Relaxed structures from a DFT study of these cases:
- RuO4 adsorbed on a full inhibitor layer of 2,2,6,6-tetramethyl-3,5-heptanedione (enol) (bound by Hthd + NH2* → C11H19O2* + NH3; 1.7 per nm²) on amorphous Si3N4 with 4.3 NH2 and 4.3 NH per nm²
- the reaction [C11H19O2]* + RuO4 → [C11H19O2]O2RuO2* at a full inhibitor layer of 2,2,6,6-tetramethyl-3,5-heptanedione (enol) (bound by Hthd + NH2* → C11H19O2* + NH3; 1.7 per nm²) on amorphous Si3N4 with 4.3 NH2 and 4.3 NH per nm²
- the reaction RuO4 → RuO4* (in which the surface's Si-N bond parts) at a full inhibitor layer of 2,2,6,6-tetramethyl-3,5-heptanedione (enol) (bound by Hthd + NH2* → C11H19O2* + NH3; 1.7 per nm²) on amorphous Si3N4 with 4.3 NH2 and 4.3 NH per nm²
- RuO4 adsorbed on a full inhibitor layer of 2,2,6,6-tetramethyl-3,5-heptanedione (enol) (bound by Hthd + NH2* → C11H19O2* + NH3; 1.7 per nm²), less one molecule per cell, on amorphous Si3N4 with 4.3 NH2 and 4.3 NH per nm²
- the reaction [C11H19O2]* + RuO4 → [C11H19O2]O2RuO2* at a full inhibitor layer of 2,2,6,6-tetramethyl-3,5-heptanedione (enol) (bound by Hthd + NH2* → C11H19O2* + NH3; 1.7 per nm²), less one molecule per cell, on amorphous Si3N4 with 4.3 NH2 and 4.3 NH per nm²
- the reaction RuO4 → RuO4* (in which the surface's Si-N bond parts) at a full inhibitor layer of 2,2,6,6-tetramethyl-3,5-heptanedione (enol) (bound by Hthd + NH2* → C11H19O2* + NH3; 1.7 per nm²), less one molecule per cell, on amorphous Si3N4 with 4.3 NH2 and 4.3 NH per nm²

They can include metastable forms and reference structures, such as a clean host or a free molecule. Learned potentials proposed many of the starting structures, and made any amorphous part.

A slab (C22H62N44O8RuSi31), relaxed in r2SCAN+rVV10 with the first 39 atoms held:
168
Lattice="10.7284 0 0 0.5929 10.8538 0 0 0 27.5" pbc="T T F"
H 2.188 4.547 6
H 5.754 2.33 6.18
H 10.494 4.261 6.169
H 3.997 7.335 6.398
H 6.981 8.052 6.417
H 3.483 2.948 6.589
H 6.258 10.457 6.727
H 5.228 4.859 6.786
Si 1.007 4.577 6.898
H 1.956 8.568 7.009
H 10.335 1.802 7.178
N 3.734 6.919 7.282
Si 5.192 1.868 7.478
N 3.711 2.662 7.536
N 8.811 6.255 7.483
H 2.967 10.382 7.474
N 5.474 0.144 7.553
H 8.732 0.884 7.605
H 11.187 8.916 7.608
N 0.959 6.191 7.706
Si 7.428 7.49 7.714
N 8.138 0.096 7.828
Si 4.791 5.75 7.882
Si 2.231 7.385 7.867
N 10.335 8.554 8.019
N 1.193 3.546 8.275
Si 10.277 6.88 8.401
N 3.258 10.443 8.433
Si 10.619 2.415 8.501
N 6.178 6.616 8.522
Si 6.697 0.455 8.707
N 6.376 2.136 8.839
Si 2.889 3.427 8.774
Si 9.291 9.658 8.783
Si 8.696 4.95 8.914
N 7.897 8.588 8.904
N 9.094 3.269 8.985
N 3.942 4.813 9.137
N 2.371 7.853 9.543
Si 2.253 0.797 9.61
N 0.53 1.129 9.561
Si 3.475 9.256 9.631
Si 7.498 3.028 9.842
N 9.782 5.988 9.781
N 7.265 4.745 9.875
N 3.071 2.263 9.998
N 4.987 8.635 9.973
Si 6.641 8.932 10.027
Si 6.424 6.202 10.228
N 7.104 10.534 10.349
N 9.646 10.491 10.323
Si 3.92 5.091 10.823
N 3.418 10.559 10.801
Si 10.525 0.248 10.909
Si 1.982 7.077 11.123
N 5.002 6.29 11.211
N 6.97 7.636 11.165
N 2.308 5.35 11.289
Si 10.032 5.747 11.43
N 7.797 2.465 11.456
Si 8.427 10.287 11.52
Si 3.655 2.455 11.621
N 4.641 3.794 11.605
Si 4.77 7.958 11.621
N 0.961 9.665 11.632
N 10.523 4.11 11.732
N 0.39 7.037 11.781
N 3.08 8.026 12.125
N 4.737 1.269 12.228
N 10.491 1.36 12.268
Si 9.447 2.787 12.254
Si 4.358 10.719 12.258
Si 1.42 4.251 12.362
N 8.659 5.95 12.438
N 8.968 8.812 12.384
Si 6.46 1.746 12.534
H 5.108 4.001 12.485
Si 10.652 8.551 12.48
N 2.216 2.708 12.577
Si 7.943 7.461 12.575
N 5.236 9.299 12.638
N 7.26 0.271 12.88
Si 2.151 9.358 12.856
H 6.167 9.507 12.98
Si 1.274 1.395 13.221
H 8.592 5.288 13.208
N 2.928 10.846 13.304
H 4.78 6.265 13.556
H 7.773 0.178 13.756
N 6.263 2.847 13.825
N 9.102 3.256 13.88
N 0.903 8.801 13.895
N 1.237 4.829 13.966
O 7.05 7.473 13.992
H 0.789 5.725 14.125
H 7.08 3.348 14.161
H 9.926 3.729 14.248
H 8.93 2.46 14.491
H 5.621 2.597 14.563
H 2.026 4.708 14.582
C 4.538 6.007 14.582
H 4.674 4.927 14.69
H 3.487 6.255 14.741
H 0.931 8.155 14.669
O 0.902 1.763 14.791
H 4.967 8.742 14.768
H 3.191 2.772 15.02
O 9.88 6.884 14.964
O 9.1 0.584 15.1
C 6.859 6.769 15.122
H 3.581 0.218 15.462
C 5.406 6.762 15.592
C 4.932 8.216 15.719
C 7.82 6.17 15.878
C 9.261 6.298 15.854
H 7.503 10.34 15.927
C 1.095 1.283 16.021
H 10.755 3.903 16.042
C 3.08 2.847 16.104
H 3.897 8.212 16.071
H 1.253 6.093 16.221
C 9.486 0.406 16.253
H 2.5 3.744 16.337
C 3.369 0.401 16.515
H 6.844 1.145 16.525
H 4.071 2.975 16.547
H 5.536 8.758 16.45
C 0.121 0.612 16.686
C 2.427 1.6 16.702
H 9.099 3.739 16.662
H 7.435 5.625 16.722
C 7.065 0.113 16.807
H 9.263 8.743 16.775
C 10.085 4.164 16.861
H 5.478 5.05 16.939
H 3.514 10.352 16.932
H 4.303 0.597 17.044
C 5.202 6.105 16.956
C 10.013 5.686 17.062
C 0.698 6.26 17.144
H 4.142 6.165 17.211
H 0.681 7.335 17.332
C 9.081 10.832 17.339
H 6.954 10.659 17.581
H 0.35 0.328 17.7
H 5.764 6.608 17.747
C 9.351 9.363 17.669
O 6.698 3.363 17.762
H 10.465 3.706 17.777
H 1.242 5.778 17.96
H 10.345 9.219 18.097
C 2.242 1.832 18.209
H 8.632 1.886 18.39
H 1.485 2.591 18.41
C 9.291 5.935 18.397
H 8.615 9.025 18.403
H 8.372 5.353 18.479
C 8.659 0.818 18.612
H 3.185 2.172 18.636
H 9.051 6.984 18.551
H 1.968 0.918 18.738
H 9.598 0.608 19.125
H 9.944 5.613 19.211
H 7.849 0.587 19.309
Ru 6.006 3.172 19.301
O 4.7 4.238 19.418
O 5.443 1.586 19.487
O 7.156 3.515 20.49

A slab (C22H62N44O8RuSi31), relaxed in r2SCAN+rVV10 with the first 39 atoms held:
168
Lattice="10.7284 0 0 0.5929 10.8538 0 0 0 27.5" pbc="T T F"
H 2.188 4.547 6
H 5.754 2.33 6.18
H 10.494 4.261 6.169
H 3.997 7.335 6.398
H 6.981 8.052 6.417
H 3.483 2.948 6.589
H 6.258 10.457 6.727
H 5.228 4.859 6.786
Si 1.007 4.577 6.898
H 1.956 8.568 7.009
H 10.335 1.802 7.178
N 3.734 6.919 7.282
Si 5.192 1.868 7.478
N 3.711 2.662 7.536
N 8.811 6.255 7.483
H 2.967 10.382 7.474
N 5.474 0.144 7.553
H 8.732 0.884 7.605
H 11.187 8.916 7.608
N 0.959 6.191 7.706
Si 7.428 7.49 7.714
N 8.138 0.096 7.828
Si 4.791 5.75 7.882
Si 2.231 7.385 7.867
N 10.335 8.554 8.019
N 1.193 3.546 8.275
Si 10.277 6.88 8.401
N 3.258 10.443 8.433
Si 10.619 2.415 8.501
N 6.178 6.616 8.522
Si 6.697 0.455 8.707
N 6.376 2.136 8.839
Si 2.889 3.427 8.774
Si 9.291 9.658 8.783
Si 8.696 4.95 8.914
N 7.897 8.588 8.904
N 9.094 3.269 8.985
N 3.942 4.813 9.137
N 2.371 7.853 9.543
Si 2.253 0.797 9.611
N 0.53 1.13 9.562
Si 3.476 9.255 9.63
Si 7.499 3.028 9.843
N 9.784 5.988 9.781
N 7.265 4.744 9.873
N 3.068 2.265 10.001
N 4.987 8.634 9.974
Si 6.639 8.931 10.025
Si 6.423 6.202 10.226
N 7.102 10.534 10.35
N 9.643 10.495 10.322
Si 3.92 5.091 10.823
N 3.423 10.558 10.799
Si 10.523 0.249 10.907
Si 1.981 7.078 11.125
N 5.003 6.289 11.211
N 6.968 7.636 11.161
N 2.308 5.35 11.293
Si 10.032 5.746 11.429
N 7.799 2.469 11.46
Si 8.425 10.283 11.519
Si 3.654 2.456 11.625
N 4.641 3.794 11.606
Si 4.773 7.956 11.622
N 0.961 9.662 11.617
N 10.524 4.11 11.731
N 0.391 7.036 11.79
N 3.081 8.025 12.125
N 4.742 1.271 12.228
N 10.489 1.358 12.271
Si 9.449 2.79 12.264
Si 4.367 10.72 12.254
Si 1.418 4.252 12.364
N 8.648 5.939 12.423
N 8.965 8.808 12.379
Si 6.467 1.744 12.532
H 5.113 4.004 12.482
Si 10.652 8.555 12.483
N 2.215 2.71 12.586
Si 7.941 7.455 12.569
N 5.235 9.298 12.644
Si 2.156 9.366 12.841
N 7.267 0.27 12.88
H 6.159 9.494 13.009
Si 1.272 1.393 13.223
H 8.587 5.286 13.2
N 2.932 10.852 13.291
H 4.756 6.204 13.539
H 7.778 0.176 13.757
N 6.275 2.836 13.831
N 9.116 3.257 13.896
N 0.909 8.833 13.888
N 1.22 4.835 13.969
O 6.999 7.443 13.959
H 0.802 5.751 14.097
H 7.099 3.325 14.169
H 9.936 3.744 14.257
H 8.971 2.451 14.504
H 5.63 2.58 14.564
H 2.005 4.714 14.59
H 4.737 4.814 14.616
C 4.554 5.888 14.557
H 0.935 8.207 14.676
O 0.87 1.727 14.793
H 3.499 6.087 14.752
O 9.824 7.017 14.829
H 4.853 8.609 14.786
H 3.194 2.709 14.955
C 6.849 6.738 15.093
O 9.028 0.673 15.188
H 3.412 0.11 15.404
C 5.404 6.648 15.576
C 4.858 8.075 15.734
C 7.853 6.212 15.844
C 9.272 6.46 15.778
H 7.501 10.305 15.911
C 3.116 2.798 16.04
C 1.05 1.342 16.054
H 1.295 6.396 16.083
H 3.828 8.017 16.1
H 10.828 4.163 16.191
C 9.419 0.51 16.346
H 2.583 3.722 16.279
H 8.629 9.028 16.352
C 3.297 0.338 16.462
H 4.123 2.887 16.458
H 5.442 8.643 16.459
C 2.428 1.59 16.678
H 7.528 5.678 16.719
C 8.057 9.872 16.744
C 10.767 0.795 16.784
H 7.127 1.744 16.848
H 4.285 0.505 16.902
H 5.631 4.91 16.891
C 5.262 5.938 16.924
H 3.434 10.328 16.949
H 9.242 4.02 16.961
C 10.217 4.511 17.026
C 10.085 6.041 17.02
C 0.741 6.686 16.976
H 0.67 7.776 16.99
H 4.201 5.891 17.178
C 8.385 0.055 17.395
H 7.343 9.497 17.481
H 5.772 6.475 17.728
H 0.27 0.571 17.81
C 7.566 1.308 17.75
H 1.32 6.371 17.848
H 10.69 4.195 17.959
C 2.329 1.854 18.187
H 8.189 2.064 18.236
C 9.375 6.485 18.311
H 9.066 7.53 18.264
H 6.759 1.04 18.438
H 1.67 2.697 18.401
H 10.289 9.514 18.448
H 8.494 5.881 18.53
H 3.325 2.092 18.568
H 1.974 0.981 18.736
O 2.232 9.116 18.707
C 9.595 10.327 18.668
O 4.951 8.807 19.052
H 10.065 6.375 19.152
H 9.54 0.224 19.252
H 8.801 9.93 19.306
O 3.232 6.698 19.585
Ru 3.428 8.378 19.654
O 3.284 8.903 21.251

A slab (C22H62N44O8RuSi31), relaxed in r2SCAN+rVV10 with the first 39 atoms held:
168
Lattice="10.7284 0 0 0.5929 10.8538 0 0 0 27.5" pbc="T T F"
H 2.188 4.547 6
H 5.754 2.33 6.18
H 10.494 4.261 6.169
H 3.997 7.335 6.398
H 6.981 8.052 6.417
H 3.483 2.948 6.589
H 6.258 10.457 6.727
H 5.228 4.859 6.786
Si 1.007 4.577 6.898
H 1.956 8.568 7.009
H 10.335 1.802 7.178
N 3.734 6.919 7.282
Si 5.192 1.868 7.478
N 3.711 2.662 7.536
N 8.811 6.255 7.483
H 2.967 10.382 7.474
N 5.474 0.144 7.553
H 8.732 0.884 7.605
H 11.187 8.916 7.608
N 0.959 6.191 7.706
Si 7.428 7.49 7.714
N 8.138 0.096 7.828
Si 4.791 5.75 7.882
Si 2.231 7.385 7.867
N 10.335 8.554 8.019
N 1.193 3.546 8.275
Si 10.277 6.88 8.401
N 3.258 10.443 8.433
Si 10.619 2.415 8.501
N 6.178 6.616 8.522
Si 6.697 0.455 8.707
N 6.376 2.136 8.839
Si 2.889 3.427 8.774
Si 9.291 9.658 8.783
Si 8.696 4.95 8.914
N 7.897 8.588 8.904
N 9.094 3.269 8.985
N 3.942 4.813 9.137
N 2.371 7.853 9.543
Si 2.253 0.797 9.611
N 0.53 1.13 9.562
Si 3.476 9.255 9.63
Si 7.499 3.029 9.843
N 9.784 5.988 9.781
N 7.265 4.744 9.873
N 3.067 2.265 10.002
N 4.987 8.634 9.974
Si 6.639 8.931 10.025
Si 6.424 6.202 10.226
N 7.102 10.534 10.349
N 9.643 10.494 10.322
Si 3.92 5.091 10.823
N 3.422 10.558 10.799
Si 10.523 0.25 10.907
Si 1.981 7.078 11.124
N 5.003 6.289 11.212
N 6.969 7.636 11.16
N 2.309 5.351 11.294
Si 10.031 5.746 11.429
N 7.799 2.469 11.46
Si 8.425 10.282 11.519
Si 3.653 2.457 11.626
N 4.641 3.794 11.606
Si 4.773 7.957 11.621
N 0.961 9.663 11.618
N 10.525 4.11 11.73
N 0.391 7.036 11.789
N 3.081 8.025 12.124
N 4.741 1.271 12.229
N 10.49 1.359 12.271
Si 9.449 2.791 12.263
Si 4.366 10.72 12.253
Si 1.418 4.253 12.365
N 8.649 5.94 12.425
N 8.966 8.808 12.382
Si 6.466 1.744 12.532
H 5.113 4.005 12.482
Si 10.652 8.554 12.483
N 2.215 2.711 12.589
Si 7.941 7.455 12.569
N 5.235 9.298 12.643
Si 2.155 9.365 12.841
N 7.265 0.269 12.879
H 6.157 9.494 13.011
Si 1.272 1.393 13.223
H 8.587 5.285 13.2
N 2.93 10.852 13.29
H 4.749 6.196 13.548
H 7.779 0.178 13.755
N 6.275 2.836 13.831
N 9.115 3.26 13.894
N 0.91 8.828 13.888
N 1.219 4.837 13.97
O 6.999 7.444 13.959
H 0.805 5.753 14.099
H 7.098 3.325 14.169
H 9.935 3.749 14.253
H 8.972 2.453 14.502
H 5.629 2.581 14.563
H 1.998 4.706 14.597
H 4.76 4.808 14.629
C 4.56 5.879 14.568
H 0.937 8.194 14.67
O 0.872 1.727 14.793
H 3.504 6.062 14.773
O 9.831 7.016 14.838
H 4.833 8.602 14.767
H 3.171 2.761 14.996
C 6.85 6.745 15.096
O 9.032 0.671 15.165
H 3.459 0.194 15.373
C 5.405 6.654 15.579
C 4.849 8.08 15.721
C 9.274 6.463 15.786
C 7.853 6.222 15.85
H 7.524 10.273 15.856
C 1.04 1.349 16.058
C 3.087 2.828 16.083
H 1.299 6.383 16.096
H 3.823 8.017 16.097
H 10.819 4.16 16.183
C 9.407 0.518 16.329
H 2.539 3.739 16.339
C 3.298 0.361 16.437
H 5.434 8.661 16.436
H 8.648 9.016 16.359
H 4.091 2.922 16.506
C 2.414 1.595 16.69
H 7.525 5.692 16.726
C 8.058 9.864 16.715
C 10.749 0.809 16.782
H 7.088 1.731 16.774
H 4.264 0.502 16.931
H 9.231 4.02 16.946
H 5.636 4.933 16.917
C 5.265 5.962 16.936
H 3.42 10.322 16.85
C 10.208 4.503 17.019
C 10.085 6.035 17.028
C 0.744 6.674 16.989
H 0.677 7.765 17.004
H 4.205 5.918 17.193
C 8.36 0.068 17.367
H 7.326 9.502 17.441
C 7.518 1.315 17.689
H 5.776 6.51 17.732
H 0.242 0.59 17.812
H 1.32 6.356 17.862
H 10.676 4.173 17.951
C 2.315 1.808 18.205
H 8.123 2.086 18.174
C 9.381 6.471 18.324
H 9.099 7.524 18.296
H 6.704 1.045 18.367
H 1.621 2.613 18.454
H 8.484 5.885 18.527
H 10.264 9.563 18.464
H 3.302 2.078 18.586
H 2 0.905 18.728
O 2.187 9.229 18.715
C 9.553 10.368 18.659
O 4.929 9.038 18.983
H 9.474 0.284 19.239
H 10.063 6.325 19.165
H 8.754 9.97 19.289
O 3.318 6.852 19.536
Ru 3.442 8.537 19.62
O 3.324 9.036 21.228

A slab (C22H62N44O8RuSi31, net moment 0.5 μB), relaxed in r2SCAN+rVV10 with the first 39 atoms held:
168
Lattice="10.7284 0 0 0.5929 10.8538 0 0 0 27.5" pbc="T T F"
H 2.188 4.547 6
H 5.754 2.33 6.18
H 10.494 4.261 6.169
H 3.997 7.335 6.398
H 6.981 8.052 6.417
H 3.483 2.948 6.589
H 6.258 10.457 6.727
H 5.228 4.859 6.786
Si 1.007 4.577 6.898
H 1.956 8.568 7.009
H 10.335 1.802 7.178
N 3.734 6.919 7.282
Si 5.192 1.868 7.478
N 3.711 2.662 7.536
N 8.811 6.255 7.483
H 2.967 10.382 7.474
N 5.474 0.144 7.553
H 8.732 0.884 7.605
H 11.187 8.916 7.608
N 0.959 6.191 7.706
Si 7.428 7.49 7.714
N 8.138 0.096 7.828
Si 4.791 5.75 7.882
Si 2.231 7.385 7.867
N 10.335 8.554 8.019
N 1.193 3.546 8.275
Si 10.277 6.88 8.401
N 3.258 10.443 8.433
Si 10.619 2.415 8.501
N 6.178 6.616 8.522
Si 6.697 0.455 8.707
N 6.376 2.136 8.839
Si 2.889 3.427 8.774
Si 9.291 9.658 8.783
Si 8.696 4.95 8.914
N 7.897 8.588 8.904
N 9.094 3.269 8.985
N 3.942 4.813 9.137
N 2.371 7.853 9.543
Si 2.254 0.797 9.611
N 0.53 1.13 9.561
Si 3.475 9.254 9.629
Si 7.499 3.028 9.843
N 9.783 5.988 9.781
N 7.263 4.744 9.87
N 3.068 2.265 10.002
N 4.987 8.632 9.971
Si 6.641 8.931 10.026
Si 6.424 6.202 10.229
N 7.101 10.534 10.35
N 9.642 10.495 10.322
Si 3.919 5.091 10.823
N 3.426 10.557 10.798
Si 10.523 0.249 10.907
Si 1.98 7.078 11.125
N 5.002 6.289 11.211
N 6.969 7.636 11.161
N 2.308 5.351 11.293
Si 10.031 5.746 11.429
N 7.799 2.47 11.46
Si 8.425 10.284 11.52
Si 3.654 2.457 11.626
N 4.641 3.795 11.606
Si 4.773 7.955 11.623
N 0.962 9.662 11.616
N 10.525 4.11 11.73
N 0.39 7.036 11.789
N 3.081 8.025 12.124
N 4.742 1.272 12.229
N 10.49 1.359 12.271
Si 9.45 2.791 12.264
Si 4.367 10.72 12.254
Si 1.418 4.253 12.366
N 8.647 5.939 12.422
N 8.965 8.808 12.381
Si 6.466 1.745 12.533
H 5.112 4.004 12.483
Si 10.652 8.555 12.482
N 2.215 2.711 12.587
Si 7.941 7.455 12.571
N 5.237 9.299 12.64
Si 2.155 9.366 12.841
N 7.267 0.272 12.88
H 6.157 9.49 13.016
Si 1.273 1.394 13.225
H 8.588 5.286 13.2
N 2.931 10.853 13.289
H 4.753 6.193 13.544
H 7.78 0.18 13.757
N 6.275 2.84 13.829
N 9.116 3.258 13.895
N 0.909 8.831 13.887
N 1.22 4.836 13.97
O 6.996 7.443 13.957
H 0.802 5.751 14.102
H 7.099 3.328 14.167
H 9.935 3.747 14.256
H 8.972 2.452 14.503
H 5.628 2.587 14.563
H 2 4.706 14.596
H 4.739 4.81 14.632
C 4.553 5.884 14.565
H 0.934 8.204 14.675
O 0.875 1.73 14.794
H 3.498 6.08 14.761
O 9.824 7.016 14.829
H 4.839 8.605 14.772
H 3.191 2.732 14.983
C 6.846 6.741 15.094
O 9.039 0.669 15.165
H 3.45 0.159 15.382
C 5.402 6.653 15.578
C 4.851 8.08 15.725
C 7.85 6.218 15.846
C 9.27 6.462 15.78
H 7.51 10.296 15.864
C 1.047 1.345 16.057
C 3.105 2.81 16.068
H 1.298 6.391 16.093
H 3.825 8.02 16.1
H 10.823 4.165 16.18
C 9.415 0.513 16.328
H 2.561 3.726 16.314
H 8.636 9.026 16.33
C 3.3 0.344 16.445
H 5.438 8.656 16.442
H 4.107 2.904 16.494
C 2.424 1.587 16.686
H 7.524 5.687 16.722
C 8.055 9.87 16.708
C 10.758 0.802 16.78
H 7.103 1.737 16.8
H 4.272 0.49 16.925
H 9.237 4.019 16.948
H 5.631 4.928 16.911
C 5.262 5.956 16.933
H 3.423 10.315 16.881
C 10.212 4.508 17.017
C 10.083 6.039 17.021
C 0.738 6.684 16.982
H 0.667 7.774 16.991
H 4.201 5.914 17.191
C 8.37 0.06 17.366
H 7.331 9.499 17.437
C 7.54 1.31 17.707
H 5.773 6.501 17.731
H 0.253 0.575 17.809
H 10.684 4.183 17.948
H 1.313 6.374 17.858
C 2.329 1.813 18.201
H 8.155 2.072 18.193
C 9.374 6.474 18.316
H 9.079 7.523 18.282
H 6.731 1.039 18.391
H 1.649 2.631 18.445
H 10.274 9.537 18.442
H 8.485 5.877 18.524
H 3.321 2.071 18.577
C 9.567 10.342 18.649
H 2.003 0.918 18.731
O 2.173 9.206 18.709
O 4.903 8.966 19.005
H 9.494 0.25 19.234
H 10.059 6.342 19.157
H 8.769 9.94 19.278
O 3.239 6.799 19.526
Ru 3.403 8.481 19.626
O 3.287 8.963 21.24

A slab (C22H62N44O4Si31), relaxed in r2SCAN+rVV10 with the first 39 atoms held:
163
Lattice="10.7284 0 0 0.5929 10.8538 0 0 0 27.5" pbc="T T F"
H 2.188 4.547 6
H 5.754 2.33 6.18
H 10.494 4.261 6.169
H 3.997 7.335 6.398
H 6.981 8.052 6.417
H 3.483 2.948 6.589
H 6.258 10.457 6.727
H 5.228 4.859 6.786
Si 1.007 4.577 6.898
H 1.956 8.568 7.009
H 10.335 1.802 7.178
N 3.734 6.919 7.282
Si 5.192 1.868 7.478
N 3.711 2.662 7.536
N 8.811 6.255 7.483
H 2.967 10.382 7.474
N 5.474 0.144 7.553
H 8.732 0.884 7.605
H 11.187 8.916 7.608
N 0.959 6.191 7.706
Si 7.428 7.49 7.714
N 8.138 0.096 7.828
Si 4.791 5.75 7.882
Si 2.231 7.385 7.867
N 10.335 8.554 8.019
N 1.193 3.546 8.275
Si 10.277 6.88 8.401
N 3.258 10.443 8.433
Si 10.619 2.415 8.501
N 6.178 6.616 8.522
Si 6.697 0.455 8.707
N 6.376 2.136 8.839
Si 2.889 3.427 8.774
Si 9.291 9.658 8.783
Si 8.696 4.95 8.914
N 7.897 8.588 8.904
N 9.094 3.269 8.985
N 3.942 4.813 9.137
N 2.371 7.853 9.543
Si 2.251 0.795 9.612
N 0.527 1.13 9.562
Si 3.48 9.259 9.633
Si 7.5 3.03 9.842
N 9.786 5.987 9.782
N 7.27 4.744 9.882
N 3.064 2.265 10.003
N 4.984 8.637 9.98
Si 6.632 8.931 10.019
Si 6.421 6.202 10.218
N 7.101 10.533 10.349
N 9.643 10.491 10.323
Si 3.922 5.091 10.822
N 3.409 10.562 10.804
Si 10.523 0.246 10.904
Si 1.983 7.078 11.122
N 5.005 6.286 11.217
N 6.967 7.637 11.16
N 2.31 5.349 11.297
Si 10.033 5.745 11.429
N 7.801 2.463 11.459
Si 8.423 10.279 11.515
Si 3.653 2.453 11.623
N 4.639 3.791 11.605
Si 4.775 7.959 11.616
N 0.959 9.661 11.62
N 10.525 4.108 11.734
N 0.393 7.033 11.793
N 3.081 8.022 12.127
N 4.738 1.268 12.231
N 10.489 1.355 12.272
Si 9.448 2.787 12.259
Si 4.36 10.715 12.253
Si 1.419 4.25 12.361
N 8.657 5.943 12.433
N 8.965 8.807 12.386
Si 6.463 1.738 12.526
H 5.117 4.001 12.478
Si 10.652 8.552 12.481
N 2.215 2.707 12.592
Si 7.94 7.454 12.562
N 5.228 9.294 12.659
Si 2.156 9.363 12.839
N 7.259 0.262 12.877
H 6.165 9.511 12.977
Si 1.272 1.386 13.216
H 8.588 5.283 13.203
N 2.93 10.848 13.303
H 4.76 6.2 13.536
H 7.775 0.172 13.75
N 6.279 2.833 13.826
N 9.116 3.256 13.894
N 0.91 8.826 13.89
N 1.224 4.83 13.975
O 7.006 7.434 13.966
H 0.822 5.754 14.09
H 7.103 3.323 14.161
H 9.941 3.738 14.251
H 8.97 2.449 14.499
H 5.628 2.586 14.556
H 2.029 4.719 14.573
H 4.738 4.805 14.607
C 4.558 5.88 14.554
H 0.943 8.178 14.661
O 0.86 1.715 14.795
H 3.504 6.082 14.75
H 4.882 8.603 14.797
H 3.212 2.642 14.949
O 9.84 7.02 14.867
C 6.857 6.724 15.09
O 9.018 0.665 15.179
H 3.364 0.049 15.417
C 5.411 6.632 15.575
C 4.869 8.06 15.741
C 7.858 6.193 15.845
C 9.276 6.448 15.797
H 7.537 10.217 15.873
C 3.132 2.744 16.033
C 1.032 1.34 16.053
H 1.298 6.364 16.131
H 3.836 8.003 16.094
H 10.831 4.151 16.191
C 9.398 0.521 16.341
H 2.615 3.681 16.257
H 8.694 8.999 16.39
C 3.246 0.281 16.475
H 4.139 2.817 16.454
H 5.451 8.617 16.477
C 2.414 1.558 16.68
H 7.053 1.693 16.74
H 7.527 5.646 16.709
C 8.081 9.834 16.737
C 10.739 0.815 16.789
H 4.234 0.417 16.925
H 9.237 3.994 16.937
H 5.627 4.886 16.881
C 5.267 5.917 16.921
C 10.211 4.482 17.026
C 10.079 6.012 17.045
C 0.735 6.657 17.018
H 0.663 7.748 17.022
H 3.354 10.284 16.957
H 4.205 5.882 17.176
C 8.35 0.07 17.379
H 7.358 9.456 17.465
C 7.479 1.304 17.669
H 5.788 6.444 17.724
H 0.233 0.611 17.822
H 1.302 6.347 17.898
H 10.671 4.144 17.959
H 8.063 2.098 18.144
C 2.323 1.83 18.188
H 6.662 1.035 18.343
C 9.362 6.439 18.337
H 9.084 7.493 18.315
H 1.655 2.665 18.408
H 8.46 5.854 18.522
H 10.252 9.597 18.516
H 3.32 2.083 18.557
H 1.986 0.957 18.748
C 9.54 10.407 18.689
H 9.455 0.343 19.247
H 10.033 6.281 19.186
H 8.742 10.02 19.327
